Relaxed structures from a DFT study of these cases:
- solid C5H10Si (SMILES C#C[Si](C)(C)C); molecular crystal, 6 formula units per primitive cell
- gaseous C5H10Si (SMILES C#C[Si](C)(C)C); 6 formula units per primitive cell

They can include metastable forms, forms that only their symmetry keeps from distorting, and reference structures, such as a clean host or a free molecule. Many lattices were held, and may come from another functional.

The crystal (C5H10Si), relaxed in rev-vdW-DF2 with the lattice free:
{"group": "P2_1", "cell": {"a": 10.96, "b": 5.578, "c": 16.574, "beta": 91.53}, "sites": [["C", "2a", 0.1054, 0.0701, 0.9917], ["C", "2a", 0.1265, 0.9467, 0.6961], ["C", "2a", 0.1312, 0.5662, 0.4824], ["C", "2a", 0.1381, 0.5486, 0.8252], ["C", "2a", 0.1465, 0.9472, 0.3494], ["C", "2a", 0.1649, 0.5462, 0.1552], ["C", "2a", 0.172, 0.934, 0.0299], ["C", "2a", 0.3207, 0.5607, 0.6933], ["C", "2a", 0.329, 0.9617, 0.4954], ["C", "2a", 0.3404, 0.9367, 0.8226], ["C", "2a", 0.342, 0.5676, 0.3706], ["C", "2a", 0.3672, 0.5485, 0.0277], ["C", "2a", 0.3675, 0.9351, 0.1605], ["C", "2a", 0.3828, 0.4296, 0.6522], ["C", "2a", 0.4095, 0.4298, 0.3361], ["H", "2a", 0.0456, 0.1926, 0.9597], ["H", "2a", 0.0562, 0.674, 0.5065], ["H", "2a", 0.0603, 0.038, 0.7344], ["H", "2a", 0.0708, 0.4477, 0.7882], ["H", "2a", 0.073, 0.0432, 0.3801], ["H", "2a", 0.0747, 0.8382, 0.6515], ["H", "2a", 0.0887, 0.6533, 0.8704], ["H", "2a", 0.0909, 0.4291, 0.442], ["H", "2a", 0.0911, 0.6564, 0.1796], ["H", "2a", 0.1036, 0.8308, 0.3032], ["H", "2a", 0.1235, 0.4013, 0.1185], ["H", "2a", 0.1781, 0.0848, 0.664], ["H", "2a", 0.1791, 0.4761, 0.5332], ["H", "2a", 0.1974, 0.4188, 0.8576], ["H", "2a", 0.2036, 0.0809, 0.3194], ["H", "2a", 0.2155, 0.4647, 0.2066], ["H", "2a", 0.267, 0.0741, 0.5307], ["H", "2a", 0.2934, 0.0245, 0.8726], ["H", "2a", 0.3119, 0.4303, 0.9881], ["H", "2a", 0.312, 0.0676, 0.1925], ["H", "2a", 0.3838, 0.0762, 0.786], ["H", "2a", 0.3846, 0.8541, 0.5383], ["H", "2a", 0.3892, 0.0828, 0.4622], ["H", "2a", 0.4125, 0.8211, 0.8492], ["H", "2a", 0.4183, 0.8277, 0.2061], ["H", "2a", 0.4252, 0.6623, 0.9903], ["H", "2a", 0.4277, 0.4347, 0.0656], ["H", "2a", 0.4341, 0.0326, 0.1242], ["H", "2a", 0.4385, 0.3117, 0.6173], ["H", "2a", 0.4703, 0.3061, 0.3077], ["Si", "2a", 0.2299, 0.7525, 0.7602], ["Si", "2a", 0.2369, 0.765, 0.4252], ["Si", "2a", 0.2695, 0.7367, 0.0941]]}

A free molecule (5 C, 10 H and 1 Si atoms), relaxed in rev-vdW-DF2:
16
pbc="F F F"
H -2.553 1.762 2.644
H -1.665 -1.588 -0.978
H -0.333 -1.316 -2.13
H -1.599 -0.08 -1.92
H 1.734 1.799 0.048
H 0.567 2.079 -1.266
H 1.861 0.871 -1.468
H 1.745 -1.814 0.209
H 0.387 -2.08 1.331
H 1.62 -0.852 1.703
C -1.882 1.299 1.949
C -1.12 0.773 1.16
C -0.987 -0.826 -1.391
C 1.152 1.306 -0.746
C 1.039 -1.311 0.889
Si 0.034 -0.023 -0.035
